Relaxed crystal structures

Pd5In2Ge (Pbam), relaxed in r2SCAN:
{"group": "Pbam", "cell": {"a": 5.632, "b": 10.862, "c": 4.232}, "sites": [["In", "4g", 0.1482, 0.1505, 0], ["Pd", "2b", 0, 0, 0.5], ["Pd", "4g", 0.1775, 0.4062, 0], ["Pd", "4h", 0.0777, 0.7272, 0.5], ["Ge", "2d", 0, 0.5, 0.5]]}

Pd5In2Al (Pbam), relaxed in r2SCAN:
{"group": "Pbam", "cell": {"a": 5.561, "b": 10.923, "c": 4.193}, "sites": [["In", "4g", 0.1672, 0.1446, 0], ["Pd", "2b", 0, 0, 0.5], ["Pd", "4g", 0.1806, 0.4009, 0], ["Pd", "4h", 0.0689, 0.7338, 0.5], ["Al", "2d", 0, 0.5, 0.5]]}

Pd5Ga2Ge (Pbam), relaxed in r2SCAN:
{"group": "Pbam", "cell": {"a": 5.593, "b": 10.493, "c": 4.04}, "sites": [["Ga", "4g", 0.1206, 0.1537, 0], ["Pd", "2b", 0, 0, 0.5], ["Pd", "4g", 0.1809, 0.4008, 0], ["Pd", "4h", 0.1191, 0.7247, 0.5], ["Ge", "2d", 0, 0.5, 0.5]]}

Pd5Pb2Ge (Pbam), relaxed in r2SCAN:
{"group": "Pbam", "cell": {"a": 5.667, "b": 11.711, "c": 4.261}, "sites": [["Pb", "4g", 0.1406, 0.1567, 0], ["Pd", "2b", 0, 0, 0.5], ["Pd", "4g", 0.1788, 0.4173, 0], ["Pd", "4h", 0.048, 0.7127, 0.5], ["Ge", "2d", 0, 0.5, 0.5]]}

Pd5Tl2Ge (Pbam), relaxed in r2SCAN:
{"group": "Pbam", "cell": {"a": 5.767, "b": 11.09, "c": 4.241}, "sites": [["Tl", "4g", 0.1404, 0.1542, 0], ["Pd", "2b", 0, 0, 0.5], ["Pd", "4g", 0.1779, 0.4121, 0], ["Pd", "4h", 0.0707, 0.7208, 0.5], ["Ge", "2d", 0, 0.5, 0.5]]}

Pd5AuPb2 (P4/mmm), relaxed in r2SCAN:
{"group": "P4/mmm", "cell": {"a": 4.181, "c": 7.923}, "sites": [["Pb", "1a", 0, 0, 0], ["Pb", "1b", 0, 0, 0.5], ["Au", "1c", 0.5, 0.5, 0], ["Pd", "1d", 0.5, 0.5, 0.5], ["Pd", "4i", 0, 0.5, 0.2515]]}

Pd5AuSn2 (P4/mmm), relaxed in PBEsol:
{"group": "P4/mmm", "cell": {"a": 4.045, "c": 7.839}, "sites": [["Sn", "1a", 0, 0, 0], ["Sn", "1b", 0, 0, 0.5], ["Au", "1c", 0.5, 0.5, 0], ["Pd", "1d", 0.5, 0.5, 0.5], ["Pd", "4i", 0, 0.5, 0.2513]]}

Pd5AuSn2 (P4/mmm), relaxed in r2SCAN:
{"group": "P4/mmm", "cell": {"a": 4.075, "c": 7.893}, "sites": [["Sn", "1a", 0, 0, 0], ["Sn", "1b", 0, 0, 0.5], ["Au", "1c", 0.5, 0.5, 0], ["Pd", "1d", 0.5, 0.5, 0.5], ["Pd", "4i", 0, 0.5, 0.2515]]}

Pd5PtSb2 (Pbam), relaxed in PBEsol:
{"group": "Pbam", "cell": {"a": 5.65, "b": 11.29, "c": 4.002}, "sites": [["Pd", "2a", 0, 0, 0], ["Pd", "4g", 0.0002, 0.2503, 0], ["Pd", "4h", 0.2515, 0.6257, 0.5], ["Pt", "2c", 0, 0.5, 0], ["Sb", "4h", 0.2507, 0.8748, 0.5]]}

Pd5AgSn2 (Pbam), relaxed in r2SCAN:
{"group": "Pbam", "cell": {"a": 5.669, "b": 11.295, "c": 4.094}, "sites": [["Pd", "2a", 0, 0, 0], ["Pd", "4g", 0.0299, 0.2525, 0], ["Pd", "4h", 0.2303, 0.6193, 0.5], ["Ag", "2c", 0, 0.5, 0], ["Sn", "4h", 0.2175, 0.8661, 0.5]]}

Pd5Hg2Sn (P4/mmm), relaxed in PBEsol:
{"group": "P4/mmm", "cell": {"a": 4.122, "c": 7.68}, "sites": [["Hg", "1a", 0, 0, 0], ["Sn", "1b", 0, 0, 0.5], ["Hg", "1c", 0.5, 0.5, 0], ["Pd", "1d", 0.5, 0.5, 0.5], ["Pd", "4i", 0, 0.5, 0.2575]]}

Pd5Hg2Ge (P4/mmm), relaxed in PBEsol:
{"group": "P4/mmm", "cell": {"a": 4.109, "c": 7.452}, "sites": [["Hg", "1a", 0, 0, 0], ["Ge", "1b", 0, 0, 0.5], ["Hg", "1c", 0.5, 0.5, 0], ["Pd", "1d", 0.5, 0.5, 0.5], ["Pd", "4i", 0, 0.5, 0.2687]]}

Pd5Hg2Sb (P4/mmm), relaxed in r2SCAN:
{"group": "P4/mmm", "cell": {"a": 4.189, "c": 7.68}, "sites": [["Hg", "1a", 0, 0, 0], ["Sb", "1b", 0, 0, 0.5], ["Hg", "1c", 0.5, 0.5, 0], ["Pd", "1d", 0.5, 0.5, 0.5], ["Pd", "4i", 0, 0.5, 0.258]]}

Pd5CuSn2 (Pbam), relaxed in PBEsol:
{"group": "Pbam", "cell": {"a": 5.559, "b": 11.065, "c": 4}, "sites": [["Pd", "2a", 0, 0, 0], ["Pd", "4g", 0.0292, 0.2562, 0], ["Pd", "4h", 0.2209, 0.6136, 0.5], ["Cu", "2c", 0, 0.5, 0], ["Sn", "4h", 0.2214, 0.8681, 0.5]]}

Pd5AuSn2 (Pbam), relaxed in r2SCAN:
{"group": "Pbam", "cell": {"a": 5.69, "b": 11.328, "c": 4.071}, "sites": [["Pd", "2a", 0, 0, 0], ["Pd", "4g", 0.023, 0.2524, 0], ["Pd", "4h", 0.2362, 0.6213, 0.5], ["Au", "2c", 0, 0.5, 0], ["Sn", "4h", 0.2225, 0.8673, 0.5]]}

Pd5AuSn2 (Cmmm), relaxed in r2SCAN:
{"group": "Cmmm", "cell": {"a": 8.173, "b": 7.905, "c": 4.062}, "sites": [["Au", "2a", 0, 0, 0], ["Pd", "2b", 0.5, 0, 0], ["Pd", "4e", 0.25, 0.25, 0], ["Pd", "4j", 0, 0.2434, 0.5], ["Sn", "4h", 0.2646, 0, 0.5]]}

Pd5AuSn2 (P4/mmm), relaxed in r2SCAN:
{"group": "P4/mmm", "cell": {"a": 4.136, "c": 7.674}, "sites": [["Sn", "1a", 0, 0, 0], ["Sn", "1d", 0.5, 0.5, 0.5], ["Au", "1c", 0.5, 0.5, 0], ["Pd", "1b", 0, 0, 0.5], ["Pd", "4i", 0, 0.5, 0.2523]]}

Pd5AuSn2 (Immm), relaxed in r2SCAN:
{"group": "Immm", "cell": {"a": 3.9, "b": 4.1, "c": 16.482}, "sites": [["Au", "2d", 0.5, 0, 0.5], ["Pd", "2b", 0, 0.5, 0.5], ["Pd", "4j", 0.5, 0, 0.2489], ["Pd", "4i", 0, 0, 0.3778], ["Sn", "4i", 0, 0, 0.134]]}
